Relaxed point defects in Al7Te7Sb3 (R3)

Each is one defect in a periodic cell, named by the atoms that it adds and removes. Nearby atoms may have rearranged, and its site needn't be the most stable one. Unless it was free, the lattice is the bulk crystal's, which may come from another functional.

Al in place of one Te atom (Al29Sb12Te27, charge +2, atomic moments summing to 0.4 μB), loosely relaxed in r2SCAN+rVV10:
68
Lattice="-7.3215 -12.6812 0 -14.643 0 0 0 -8.4541 -11.9753" pbc="T T T"
Te -7.342 -12.73 -11.708
Al -16.278 -16.066 -10.731
Al -13.41 -15.507 -10.689
Al -14.624 -8.416 -10.705
Al -14.207 -19.384 -10.608
Te -11.578 -19.338 -10.585
Te -18.051 -18.195 -10.573
Te -14.141 -12.902 -10.548
Al -11.778 -11.629 -10.162
Al -4.208 -9.368 -10.154
Al -5.833 -16.992 -10.148
Te -7.707 -18.765 -9.554
Te -12.365 -9.133 -9.554
Te -16.386 -9.97 -9.5
Sb -6.274 -15.04 -8.384
Sb -9.907 -12.386 -8.425
Sb -5.751 -10.619 -8.385
Te -12.402 -16.078 -8.232
Te -16.504 -15.242 -8.127
Te -7.805 -6.681 -8.137
Al -18.835 -16.1 -7.153
Al -11.877 -13.658 -7.198
Al -14.678 -16.893 -7.085
Al -5.882 -8.284 -7.143
Al -12.763 -9.958 -7.018
Al -16.898 -9.233 -6.974
Al -14.206 -6.059 -7.001
Te -14.156 -12.252 -6.795
Te -3.573 -6.9 -6.799
Te -11.533 -6.113 -6.785
Sb -8.14 -16.419 -6.618
Sb -18.281 -11.487 -6.581
Sb -10.112 -10.108 -6.643
Te -14.619 -8.427 -5.786
Te -7.3 -12.665 -5.581
Al -6.876 -15.122 -4.679
Al -9.661 -11.844 -4.696
Al -5.416 -11.043 -4.653
Te -18.87 -15.364 -4.561
Te -11.182 -14.031 -4.611
Te -6.572 -8.643 -4.571
Al -7.389 -4.306 -4.499
Al -13.523 -12.816 -4.298
Al -4.329 -7.235 -4.297
Al -11.475 -5.328 -4.271
Te -15.262 -14.599 -3.418
Te -5.025 -4.865 -3.399
Te -9.108 -5.994 -3.322
Sb -13.717 -10.912 -2.358
Sb -17.202 -8.06 -2.418
Sb -13.134 -6.332 -2.361
Te -19.529 -11.869 -2.173
Te -9.253 -10.93 -2.209
Te -0.561 -2.432 -2.207
Al -14.645 -8.448 -1.365
Al -7.338 -12.629 -1.286
Al -11.513 -11.763 -1.116
Al -18.973 -9.516 -1.068
Al -13.428 -4.017 -1.068
Al -5.341 -5.757 -0.88
Al -6.969 -1.869 -0.912
Al -9.703 -5.17 -0.828
Te -6.574 -8.107 -0.722
Te -11.019 -2.857 -0.739
Te -4.31 -1.739 -0.734
Sb -17.243 -5.84 -0.613
Sb -15.572 -12.163 -0.544
Sb -11.291 -7.395 -0.451

Al in place of one Te atom (Al29Sb12Te27, charge -2, atomic moments summing to 0.3 μB), relaxed in r2SCAN+rVV10:
68
Lattice="-7.3215 -12.6812 0 -14.643 0 0 0 -8.4541 -11.9753" pbc="T T T"
Te -7.302 -12.684 -11.786
Te -14.632 -16.917 -11.606
Al -14.172 -19.345 -10.651
Al -16.966 -16.088 -10.677
Al -12.774 -15.279 -10.665
Te -11.524 -19.461 -10.621
Te -18.406 -18.311 -10.623
Te -14 -12.927 -10.628
Al -14.65 -8.445 -10.597
Al -6.101 -17.045 -10.163
Al -11.731 -11.539 -10.163
Al -4.123 -9.439 -10.157
Te -7.852 -18.828 -9.409
Te -16.35 -10.063 -9.394
Te -12.394 -9.127 -9.419
Sb -6.306 -15.001 -8.461
Sb -9.849 -12.405 -8.487
Sb -5.801 -10.629 -8.467
Te -12.246 -16.088 -8.191
Te -16.555 -15.2 -8.202
Te -7.824 -6.719 -8.182
Al -14.658 -16.896 -7.29
Al -18.889 -16.051 -7.18
Al -11.783 -13.643 -7.176
Al -5.915 -8.323 -7.176
Te -14.023 -12.271 -6.781
Te -3.619 -7.039 -6.783
Te -11.608 -6.001 -6.791
Sb -10.074 -10.16 -6.675
Al -12.772 -9.805 -6.718
Al -16.737 -9.347 -6.705
Al -14.362 -6.165 -6.716
Sb -8.112 -16.367 -6.637
Sb -18.366 -11.513 -6.639
Te -7.31 -12.686 -5.598
Al -14.622 -8.441 -5.543
Al -6.849 -15.11 -4.687
Al -9.639 -11.864 -4.707
Al -5.456 -11.056 -4.693
Al -7.332 -4.22 -4.714
Te -18.838 -15.229 -4.631
Te -11.084 -14.091 -4.624
Te -6.678 -8.693 -4.633
Al -13.406 -12.798 -4.261
Al -4.391 -7.337 -4.272
Al -11.476 -5.208 -4.269
Te -15.175 -14.603 -3.508
Te -9.032 -5.845 -3.508
Te -5.065 -4.897 -3.536
Sb -13.702 -10.835 -2.463
Sb -17.173 -8.092 -2.502
Sb -13.042 -6.444 -2.484
Te -19.59 -11.837 -2.197
Te -9.251 -11.015 -2.203
Te -15.106 -2.486 -2.193
Al -7.335 -12.671 -1.211
Al -11.584 -11.825 -1.191
Al -19.084 -9.412 -1.199
Al -13.245 -4.12 -1.195
Al -5.451 -5.775 -1.027
Al -9.584 -5.037 -1.005
Al -6.873 -1.85 -1.005
Te -6.747 -8.091 -0.775
Te -10.955 -2.761 -0.762
Te -4.22 -1.806 -0.764
Sb -15.462 -12.224 -0.584
Sb -10.97 -7.281 -0.594
Sb -17.443 -5.873 -0.633

Sb in place of one Al atom (Al27Sb13Te28, charge +4), relaxed in r2SCAN+rVV10:
68
Lattice="-7.3215 -12.6812 0 -14.643 0 0 0 -8.4541 -11.9753" pbc="T T T"
Te -14.644 -16.955 -10.91
Al -14.644 -8.435 -10.738
Al -14.267 -19.711 -10.584
Te -18.464 -18.178 -10.555
Al -17.201 -15.866 -10.615
Al -12.515 -15.194 -10.639
Te -13.879 -12.938 -10.585
Te -11.628 -19.583 -10.549
Al -6.205 -16.971 -10.255
Al -11.621 -11.505 -10.284
Al -4.144 -9.573 -10.254
Te -12.301 -9.03 -9.655
Te -7.974 -18.817 -9.608
Te -16.298 -10.165 -9.61
Sb -6.57 -14.999 -8.474
Sb -9.707 -12.231 -8.539
Sb -5.666 -10.898 -8.488
Te -11.844 -15.924 -8.145
Te -16.847 -14.907 -8.117
Te -7.973 -7.259 -8.1
Sb -14.651 -16.965 -8.041
Al -19.119 -15.996 -7.154
Al -12.753 -9.836 -7.161
Al -11.639 -13.448 -7.145
Al -16.797 -9.362 -7.118
Al -5.842 -8.601 -7.143
Al -14.342 -6.093 -7.112
Te -13.974 -12.203 -6.824
Te -3.62 -7.134 -6.82
Te -11.68 -5.973 -6.824
Sb -10.105 -10.102 -6.681
Sb -8.227 -16.445 -6.592
Sb -18.233 -11.58 -6.609
Te -14.619 -8.442 -5.854
Te -7.302 -12.691 -5.588
Te -18.999 -15.257 -4.599
Al -7.01 -15.126 -4.607
Te -11.048 -13.906 -4.591
Al -9.529 -11.731 -4.605
Al -5.357 -11.207 -4.609
Te -6.562 -8.838 -4.591
Al -13.377 -12.636 -4.237
Al -4.298 -7.454 -4.242
Al -11.619 -5.222 -4.249
Al -7.32 -4.22 -3.772
Te -15.278 -14.448 -3.659
Te -9.114 -6.007 -3.661
Te -4.878 -4.888 -3.666
Sb -13.742 -10.745 -2.357
Sb -17.097 -8.12 -2.402
Sb -13.135 -6.471 -2.414
Te -19.508 -11.893 -2.111
Te -9.26 -10.913 -2.115
Te -15.198 -2.507 -2.116
Al -7.334 -12.661 -1.318
Al -11.607 -11.818 -1.167
Al -19.08 -9.415 -1.175
Al -13.257 -4.104 -1.191
Al -5.345 -5.758 -1.082
Al -9.632 -5.169 -1.086
Al -6.978 -1.768 -1.078
Te -6.724 -8.03 -0.872
Te -10.903 -2.828 -0.88
Te -4.319 -1.817 -0.868
Sb -15.62 -12.179 -0.66
Sb -10.997 -7.427 -0.701
Sb -17.349 -5.779 -0.701
Te -7.32 -4.238 -0.03

Sb in place of one Al atom (Al27Sb13Te28, charge -2), loosely relaxed in r2SCAN+rVV10:
68
Lattice="-7.3215 -12.6812 0 -14.643 0 0 0 -8.4541 -11.9753" pbc="T T T"
Te -7.288 -12.672 -11.837
Te -14.641 -16.957 -11.362
Al -14.356 -19.525 -10.654
Te -11.689 -19.62 -10.551
Te -18.482 -18.163 -10.563
Al -17 -15.938 -10.6
Al -12.68 -15.313 -10.586
Te -13.843 -12.903 -10.576
Al -14.669 -8.44 -10.592
Al -6.213 -16.96 -10.159
Al -11.608 -11.453 -10.154
Al -4.163 -9.599 -10.147
Te -7.962 -18.811 -9.462
Te -12.359 -9.027 -9.458
Te -16.322 -10.135 -9.444
Te -8.2 -7.659 -8.468
Te -17.053 -14.606 -8.416
Sb -6.703 -15.058 -8.333
Sb -9.705 -11.941 -8.327
Sb -5.528 -10.968 -8.3
Te -11.824 -15.895 -8.171
Sb -14.248 -17.545 -7.472
Al -19.025 -15.8 -7.269
Al -6.057 -8.564 -7.252
Al -11.56 -13.483 -7.197
Al -12.805 -9.929 -6.95
Al -16.912 -9.261 -6.95
Al -14.234 -6.028 -6.971
Te -3.79 -7.091 -6.874
Te -13.972 -12.308 -6.842
Te -11.577 -5.836 -6.848
Sb -8.288 -16.524 -6.374
Sb -18.128 -11.538 -6.307
Sb -10.228 -9.908 -6.296
Te -14.645 -8.395 -5.761
Te -7.336 -12.65 -5.483
Al -7.21 -4.354 -4.912
Te -18.911 -15.171 -4.632
Al -6.911 -15.112 -4.589
Te -11.033 -14.033 -4.61
Al -5.427 -11.046 -4.567
Te -6.702 -8.733 -4.629
Al -9.651 -11.794 -4.527
Al -13.38 -12.803 -4.278
Al -4.419 -7.371 -4.287
Al -11.483 -5.139 -4.267
Te -15.116 -14.688 -3.692
Te -9.03 -5.823 -3.599
Te -5.01 -4.921 -3.548
Sb -13.624 -10.837 -2.49
Sb -17.229 -8.208 -2.521
Sb -13.049 -6.355 -2.456
Te -19.609 -11.838 -2.069
Te -15.116 -2.49 -2.078
Te -9.264 -11 -2.025
Al -7.345 -12.68 -1.17
Al -11.615 -11.897 -1.131
Al -19.149 -9.383 -1.142
Al -9.547 -5.067 -1.064
Al -13.174 -4.06 -1.144
Al -6.924 -1.871 -1.141
Al -5.389 -5.757 -1.042
Sb -15.498 -12.217 -0.793
Te -6.795 -8.028 -0.775
Te -10.863 -2.737 -0.761
Te -4.259 -1.879 -0.777
Sb -17.377 -5.939 -0.749
Sb -10.989 -7.282 -0.647

Sb in place of one Al atom (Al27Sb13Te28, charge -4), loosely relaxed in r2SCAN+rVV10:
68
Lattice="-7.3215 -12.6812 0 -14.643 0 0 0 -8.4541 -11.9753" pbc="T T T"
Te -7.318 -12.552 -11.861
Te -14.659 -16.846 -11.486
Te -11.676 -19.424 -10.567
Te -13.882 -12.833 -10.57
Al -14.706 -8.448 -10.575
Te -18.414 -18.159 -10.512
Al -16.952 -15.907 -10.542
Al -12.743 -15.271 -10.537
Al -14.387 -19.376 -10.402
Al -11.61 -11.451 -10.161
Al -6.13 -16.952 -10.123
Al -4.295 -9.367 -10.105
Te -7.91 -18.781 -9.452
Te -12.38 -9.025 -9.474
Te -8.239 -8.874 -9.498
Te -16.441 -10.055 -9.423
Sb -9.757 -12.137 -8.36
Sb -6.524 -15.024 -8.321
Sb -5.66 -10.582 -8.175
Te -12.15 -15.993 -8.131
Te -16.714 -14.965 -8.148
Sb -7.724 -6.134 -7.617
Al -18.919 -15.893 -7.198
Al -11.623 -13.645 -7.225
Al -6.097 -8.15 -7.113
Te -13.948 -12.264 -6.864
Al -12.702 -9.936 -6.947
Al -16.888 -9.275 -6.878
Al -14.241 -6.027 -6.938
Te -11.589 -5.922 -6.796
Te -3.547 -6.998 -6.696
Sb -8.23 -16.445 -6.44
Sb -10.08 -9.968 -6.447
Sb -18.113 -11.523 -6.306
Te -14.577 -8.416 -5.763
Te -7.275 -12.623 -5.468
Al -7.26 -4.49 -5.263
Te -18.893 -15.196 -4.589
Al -6.89 -15.08 -4.589
Te -11.007 -14.054 -4.62
Al -9.644 -11.802 -4.576
Al -5.348 -11.039 -4.528
Te -6.59 -8.73 -4.468
Al -13.356 -12.795 -4.312
Al -4.33 -7.349 -4.19
Al -11.475 -5.172 -4.227
Te -15.06 -14.713 -3.79
Te -9.029 -5.792 -3.566
Te -5.086 -4.916 -3.611
Sb -13.496 -10.723 -2.675
Sb -17.177 -8.103 -2.374
Sb -13.062 -6.334 -2.42
Te -9.243 -10.987 -2.072
Te -15.121 -2.453 -2.086
Te -19.573 -11.817 -2.003
Al -7.345 -12.637 -1.159
Al -6.985 -1.697 -1.177
Al -11.643 -11.769 -1.129
Al -19.113 -9.354 -1.082
Al -5.47 -5.666 -1.07
Al -9.562 -4.999 -1.069
Al -13.19 -4.028 -1.131
Sb -15.368 -11.947 -0.827
Te -10.892 -2.683 -0.764
Te -6.768 -7.999 -0.712
Te -4.318 -1.744 -0.712
Sb -11.002 -7.2 -0.58
Sb -17.474 -5.822 -0.626

Sb in place of one Al atom (Al27Sb13Te28, charge -6), relaxed in r2SCAN+rVV10:
68
Lattice="-7.3215 -12.6812 0 -14.643 0 0 0 -8.4541 -11.9753" pbc="T T T"
Te -7.361 -12.732 -11.872
Te -14.614 -16.894 -11.577
Al -14.292 -19.324 -10.795
Te -11.636 -19.571 -10.693
Te -18.477 -18.37 -10.684
Al -16.943 -16.189 -10.723
Te -13.991 -12.974 -10.585
Al -14.816 -8.204 -10.465
Al -11.899 -14.685 -10.275
Al -6.044 -16.887 -10.191
Al -4.326 -9.525 -10.215
Al -11.634 -11.626 -10.018
Te -16.467 -10.045 -9.506
Te -12.522 -9.117 -9.529
Te -7.952 -18.541 -9.264
Sb -6.105 -14.757 -8.782
Sb -9.179 -10.662 -8.848
Sb -10.305 -13.336 -8.472
Sb -5.777 -10.859 -8.387
Te -7.86 -6.905 -8.297
Te -16.562 -15.36 -8.225
Te -12.222 -16.193 -8.116
Al -14.585 -17.018 -7.432
Al -19.019 -15.946 -7.31
Al -5.971 -8.478 -7.256
Al -12.802 -10.162 -7.061
Al -16.878 -9.39 -6.931
Te -14.252 -12.297 -6.836
Te -3.69 -7.116 -6.823
Te -11.646 -5.927 -6.846
Al -14.313 -6.019 -6.749
Sb -18.218 -11.607 -6.438
Sb -10.257 -9.783 -6.292
Te -14.598 -8.537 -5.861
Te -7.443 -12.851 -5.677
Al -7.428 -4.345 -4.853
Al -9.774 -11.943 -4.793
Sb -0.86 -4.815 -4.768
Te -18.96 -15.176 -4.703
Al -5.554 -11.202 -4.729
Te -6.712 -8.795 -4.686
Al -6.994 -15.198 -4.493
Te -11.133 -14.101 -4.547
Al -13.42 -12.873 -4.441
Al -4.437 -7.406 -4.277
Al -11.623 -5.127 -4.302
Te -15.204 -14.69 -3.653
Te -9.177 -5.869 -3.568
Te -5.177 -4.986 -3.588
Sb -13.355 -6.217 -2.643
Sb -13.741 -10.974 -2.529
Sb -17.211 -8.141 -2.516
Te -9.351 -10.981 -2.252
Te -19.682 -11.856 -2.184
Te -15.078 -2.269 -1.92
Al -11.628 -11.947 -1.276
Al -19.134 -9.431 -1.236
Al -7.431 -12.448 -1.075
Al -13.277 -4.076 -1.081
Al -6.959 -1.934 -1.141
Al -5.509 -5.838 -1.043
Al -9.68 -5.167 -1.004
Te -6.81 -8.157 -0.826
Te -4.304 -1.912 -0.797
Sb -15.525 -12.31 -0.683
Sb -17.509 -5.949 -0.654
Te -10.942 -2.822 -0.692
Sb -11.097 -7.304 -0.574

Sb in place of one Al atom (Al27Sb13Te28, charge +1, atomic moments summing to 0.6 μB), relaxed in r2SCAN+rVV10:
68
Lattice="-7.3215 -12.6812 0 -14.643 0 0 0 -8.4541 -11.9753" pbc="T T T"
Te -7.31 -12.687 -11.838
Te -14.651 -16.923 -11.38
Al -14.656 -8.447 -10.675
Al -14.267 -19.451 -10.618
Te -11.612 -19.538 -10.564
Te -18.441 -18.217 -10.563
Al -17.022 -15.977 -10.638
Al -12.679 -15.294 -10.64
Te -13.91 -12.942 -10.574
Al -6.16 -16.994 -10.202
Al -11.656 -11.528 -10.21
Al -4.155 -9.517 -10.201
Te -7.931 -18.824 -9.519
Te -16.329 -10.133 -9.511
Te -12.349 -9.074 -9.543
Sb -6.534 -15.042 -8.405
Sb -9.761 -12.204 -8.439
Sb -5.661 -10.828 -8.417
Te -11.935 -15.975 -8.156
Te -16.799 -14.99 -8.145
Te -7.912 -7.086 -8.132
Sb -14.646 -16.929 -7.441
Al -19.06 -16.005 -7.136
Al -11.656 -13.521 -7.136
Al -5.881 -8.519 -7.138
Al -12.759 -9.929 -7.035
Al -16.863 -9.33 -7.009
Al -14.286 -6.082 -7.014
Te -14.007 -12.284 -6.803
Te -3.64 -7.074 -6.795
Te -11.624 -5.988 -6.796
Sb -10.119 -10.037 -6.564
Sb -8.232 -16.469 -6.519
Sb -18.234 -11.573 -6.523
Te -14.629 -8.455 -5.79
Te -7.318 -12.689 -5.552
Al -7.33 -4.225 -4.661
Te -18.942 -15.254 -4.584
Al -6.949 -15.131 -4.603
Te -11.065 -14 -4.582
Al -9.611 -11.786 -4.615
Al -5.402 -11.13 -4.61
Te -6.621 -8.774 -4.59
Al -13.405 -12.741 -4.221
Al -4.355 -7.384 -4.226
Al -11.538 -5.229 -4.22
Te -15.209 -14.573 -3.591
Te -9.055 -5.886 -3.582
Te -5.023 -4.9 -3.611
Sb -13.713 -10.809 -2.398
Sb -17.158 -8.105 -2.427
Sb -13.077 -6.453 -2.413
Te -19.553 -11.865 -2.115
Te -9.261 -10.962 -2.12
Te -15.156 -2.509 -2.108
Al -7.343 -12.669 -1.256
Al -11.601 -11.836 -1.156
Al -19.099 -9.405 -1.16
Al -13.235 -4.112 -1.161
Al -5.434 -5.746 -1.064
Al -9.577 -5.08 -1.042
Al -6.931 -1.847 -1.046
Te -6.755 -8.056 -0.805
Te -10.919 -2.781 -0.8
Te -4.271 -1.826 -0.802
Sb -17.425 -5.825 -0.666
Sb -15.535 -12.224 -0.629
Sb -10.961 -7.333 -0.635

Sb in place of one Al atom (Al27Sb13Te28, charge +3, atomic moments summing to 0.5 μB), loosely relaxed in r2SCAN+rVV10:
68
Lattice="-7.3215 -12.6812 0 -14.643 0 0 0 -8.4541 -11.9753" pbc="T T T"
Te -14.64 -16.926 -10.822
Al -14.647 -8.458 -10.701
Al -14.236 -19.654 -10.605
Te -11.602 -19.59 -10.569
Te -18.481 -18.187 -10.573
Al -17.204 -15.885 -10.644
Al -12.5 -15.194 -10.649
Te -13.855 -12.934 -10.584
Al -6.214 -16.969 -10.237
Al -11.6 -11.501 -10.242
Al -4.144 -9.579 -10.229
Te -7.966 -18.827 -9.587
Te -16.307 -10.183 -9.572
Te -12.313 -9.046 -9.607
Sb -6.614 -15.011 -8.451
Sb -9.696 -12.161 -8.476
Sb -5.662 -10.888 -8.456
Te -11.775 -15.945 -8.204
Te -16.91 -14.86 -8.209
Te -7.945 -7.197 -8.163
Sb -14.642 -16.901 -7.944
Al -19.122 -15.959 -7.177
Al -11.593 -13.488 -7.166
Al -5.878 -8.574 -7.163
Al -12.745 -9.891 -7.104
Al -16.83 -9.358 -7.079
Al -14.327 -6.09 -7.084
Te -13.956 -12.262 -6.84
Te -3.638 -7.123 -6.837
Te -11.67 -5.946 -6.846
Sb -10.118 -10.03 -6.582
Sb -8.25 -16.47 -6.546
Sb -18.235 -11.573 -6.55
Te -14.624 -8.454 -5.847
Te -7.32 -12.689 -5.575
Te -18.984 -15.232 -4.612
Al -6.993 -15.125 -4.612
Te -11.037 -13.965 -4.599
Al -9.577 -11.755 -4.611
Al -5.393 -11.169 -4.613
Te -6.608 -8.812 -4.606
Al -13.354 -12.69 -4.262
Al -4.337 -7.456 -4.275
Al -11.611 -5.191 -4.277
Te -15.26 -14.474 -3.697
Te -9.117 -5.97 -3.723
Te -4.913 -4.905 -3.721
Al -7.322 -4.227 -3.14
Sb -17.129 -8.185 -2.458
Sb -13.164 -6.43 -2.454
Sb -13.666 -10.752 -2.408
Te -19.536 -11.902 -2.123
Te -9.233 -10.943 -2.118
Te -15.188 -2.504 -2.116
Al -7.334 -12.677 -1.274
Al -11.567 -11.831 -1.174
Al -19.101 -9.443 -1.184
Al -5.216 -5.838 -1.179
Al -9.766 -5.25 -1.182
Al -13.258 -4.09 -1.186
Al -6.973 -1.62 -1.157
Te -6.721 -8.024 -0.867
Te -10.893 -2.842 -0.859
Te -4.324 -1.826 -0.853
Sb -11.076 -7.495 -0.751
Sb -17.257 -5.84 -0.762
Sb -15.606 -12.07 -0.692
Te -7.32 -4.246 -0.317

Sb in place of one Al atom (Al27Sb13Te28, charge -1, atomic moments summing to 0.4 μB), relaxed in r2SCAN+rVV10:
68
Lattice="-7.3215 -12.6812 0 -14.643 0 0 0 -8.4541 -11.9753" pbc="T T T"
Te -7.297 -12.678 -11.843
Te -14.637 -16.953 -11.375
Al -14.336 -19.521 -10.651
Te -11.672 -19.609 -10.556
Te -18.479 -18.183 -10.567
Al -17.004 -15.96 -10.611
Al -12.669 -15.295 -10.62
Te -13.853 -12.905 -10.575
Al -14.668 -8.433 -10.609
Al -6.202 -16.965 -10.177
Al -11.616 -11.456 -10.16
Al -4.165 -9.588 -10.168
Te -7.965 -18.802 -9.482
Te -16.328 -10.131 -9.458
Te -12.364 -9.027 -9.467
Sb -6.635 -15.046 -8.357
Te -8.12 -7.498 -8.362
Te -16.858 -14.865 -8.267
Sb -9.708 -11.946 -8.339
Sb -5.549 -10.982 -8.345
Te -11.799 -15.853 -8.195
Sb -14.353 -17.32 -7.517
Al -19.017 -15.875 -7.228
Al -11.564 -13.448 -7.181
Al -6.027 -8.623 -7.227
Al -12.812 -9.913 -6.958
Al -16.928 -9.274 -6.976
Al -14.269 -6.035 -6.982
Te -3.8 -7.085 -6.855
Te -13.981 -12.292 -6.831
Te -11.614 -5.898 -6.828
Sb -8.268 -16.488 -6.42
Sb -18.141 -11.559 -6.364
Sb -10.226 -9.901 -6.319
Te -14.684 -8.399 -5.767
Te -7.339 -12.659 -5.498
Al -7.24 -4.307 -4.838
Te -18.916 -15.194 -4.62
Al -6.918 -15.113 -4.589
Te -11.039 -14.028 -4.609
Al -5.415 -11.088 -4.577
Te -6.687 -8.766 -4.618
Al -9.651 -11.786 -4.543
Al -13.379 -12.783 -4.268
Al -4.412 -7.396 -4.264
Al -11.504 -5.163 -4.258
Te -15.144 -14.65 -3.674
Te -9.037 -5.835 -3.601
Te -5.011 -4.928 -3.577
Sb -13.643 -10.831 -2.465
Sb -17.213 -8.179 -2.484
Sb -13.065 -6.37 -2.447
Te -19.59 -11.853 -2.078
Te -15.126 -2.493 -2.084
Te -9.261 -10.993 -2.043
Al -7.344 -12.678 -1.187
Al -11.607 -11.887 -1.141
Al -19.145 -9.395 -1.147
Al -5.41 -5.755 -1.054
Al -9.56 -5.069 -1.062
Al -13.186 -4.064 -1.147
Al -6.925 -1.868 -1.123
Sb -15.512 -12.225 -0.76
Te -6.791 -8.036 -0.793
Te -10.874 -2.743 -0.765
Te -4.261 -1.871 -0.79
Sb -10.984 -7.299 -0.664
Sb -17.399 -5.902 -0.718

Sb in place of one Al atom (Al27Sb13Te28, charge -3, atomic moments summing to 0.4 μB), relaxed in r2SCAN+rVV10:
68
Lattice="-7.3215 -12.6812 0 -14.643 0 0 0 -8.4541 -11.9753" pbc="T T T"
Te -7.314 -12.611 -11.82
Te -14.692 -16.949 -11.434
Al -14.412 -19.545 -10.782
Te -11.721 -19.48 -10.596
Al -12.738 -15.338 -10.57
Te -13.886 -12.907 -10.587
Al -14.69 -8.448 -10.592
Te -18.478 -18.196 -10.533
Al -16.996 -15.968 -10.535
Al -6.176 -16.961 -10.14
Al -11.632 -11.491 -10.15
Al -4.237 -9.422 -10.112
Te -12.387 -9.061 -9.465
Te -7.928 -18.807 -9.444
Te -16.401 -10.066 -9.424
Te -8.336 -8.253 -9.031
Sb -9.724 -12.069 -8.362
Sb -6.537 -15.025 -8.339
Te -11.979 -16 -8.188
Te -16.795 -14.842 -8.23
Sb -5.671 -10.426 -8.128
Sb -7.288 -5.415 -7.358
Al -11.581 -13.615 -7.252
Al -18.924 -15.873 -7.221
Al -6.191 -7.9 -7.187
Al -12.752 -9.973 -6.954
Te -13.96 -12.327 -6.879
Al -16.888 -9.228 -6.887
Al -14.196 -6.05 -6.948
Te -11.526 -5.903 -6.816
Te -3.477 -6.934 -6.691
Sb -8.196 -16.474 -6.443
Sb -18.18 -11.464 -6.368
Sb -10.159 -9.982 -6.373
Te -14.565 -8.429 -5.749
Te -7.291 -12.636 -5.506
Al -7.211 -4.457 -4.886
Te -18.876 -15.186 -4.605
Al -6.874 -15.087 -4.599
Te -11.001 -14.103 -4.649
Al -9.634 -11.851 -4.571
Al -5.419 -10.978 -4.584
Te -6.652 -8.655 -4.558
Al -13.332 -12.851 -4.345
Al -4.34 -7.368 -4.235
Al -11.468 -5.157 -4.249
Te -15.086 -14.729 -3.768
Te -9.043 -5.836 -3.501
Te -5.001 -4.925 -3.506
Sb -13.541 -10.828 -2.637
Sb -13.062 -6.351 -2.456
Sb -17.212 -8.166 -2.403
Te -19.614 -11.812 -2.08
Te -9.249 -11.009 -2.076
Te -15.12 -2.483 -2.099
Al -7.343 -12.672 -1.176
Al -6.945 -1.833 -1.191
Al -11.611 -11.846 -1.149
Al -19.161 -9.374 -1.102
Al -13.193 -4.059 -1.145
Sb -15.483 -12.145 -1
Al -5.446 -5.74 -1.003
Al -9.583 -5.044 -1.006
Te -6.816 -8.026 -0.732
Te -10.895 -2.716 -0.749
Te -4.29 -1.813 -0.728
Sb -11.022 -7.265 -0.612
Sb -17.445 -5.899 -0.627

Sb in place of one Al atom (Al27Sb13Te28, charge -5, atomic moments summing to 0.4 μB), loosely relaxed in r2SCAN+rVV10:
68
Lattice="-7.3215 -12.6812 0 -14.643 0 0 0 -8.4541 -11.9753" pbc="T T T"
Te -7.349 -12.722 -11.869
Te -14.591 -16.876 -11.569
Al -14.275 -19.313 -10.792
Te -11.617 -19.556 -10.688
Te -18.481 -18.36 -10.684
Al -16.938 -16.187 -10.731
Te -14.016 -12.991 -10.608
Al -14.777 -8.194 -10.476
Al -11.986 -14.769 -10.288
Al -6.051 -16.876 -10.199
Al -4.265 -9.507 -10.249
Al -11.733 -11.623 -10.12
Te -16.421 -10.052 -9.526
Te -12.495 -9.123 -9.495
Te -7.94 -18.551 -9.263
Sb -6.143 -14.759 -8.766
Sb -9.227 -10.707 -8.743
Sb -10.45 -13.265 -8.425
Sb -5.744 -10.798 -8.424
Te -7.867 -6.9 -8.299
Te -16.582 -15.36 -8.226
Te -12.247 -16.203 -8.089
Al -14.619 -17.019 -7.416
Al -19.041 -15.947 -7.305
Al -5.958 -8.431 -7.255
Al -12.809 -10.155 -7.016
Al -16.888 -9.386 -6.97
Te -14.226 -12.313 -6.833
Te -3.67 -7.1 -6.828
Te -11.648 -5.934 -6.847
Al -14.311 -6.035 -6.745
Sb -18.28 -11.619 -6.546
Sb -10.269 -9.776 -6.2
Te -14.626 -8.559 -5.845
Te -7.46 -12.86 -5.674
Sb -0.853 -4.831 -4.756
Al -7.429 -4.345 -4.839
Te -18.958 -15.178 -4.703
Al -9.768 -11.956 -4.727
Al -5.566 -11.219 -4.743
Te -6.692 -8.799 -4.698
Al -6.99 -15.206 -4.488
Te -11.113 -14.123 -4.532
Al -13.4 -12.886 -4.426
Al -4.416 -7.406 -4.279
Al -11.608 -5.133 -4.306
Te -15.204 -14.686 -3.648
Te -9.174 -5.88 -3.562
Te -5.171 -4.989 -3.593
Sb -13.381 -6.217 -2.684
Sb -13.725 -10.965 -2.536
Sb -17.198 -8.142 -2.515
Te -19.655 -11.851 -2.205
Te -9.325 -10.976 -2.222
Te -15.078 -2.276 -1.918
Al -11.617 -11.935 -1.271
Al -19.13 -9.423 -1.24
Al -7.395 -12.459 -1.084
Al -13.273 -4.094 -1.113
Al -6.947 -1.923 -1.139
Al -5.5 -5.835 -1.048
Al -9.657 -5.174 -0.999
Te -6.807 -8.149 -0.834
Te -4.288 -1.903 -0.811
Sb -15.509 -12.296 -0.684
Sb -17.498 -5.945 -0.663
Te -10.938 -2.819 -0.716
Sb -11.077 -7.305 -0.568
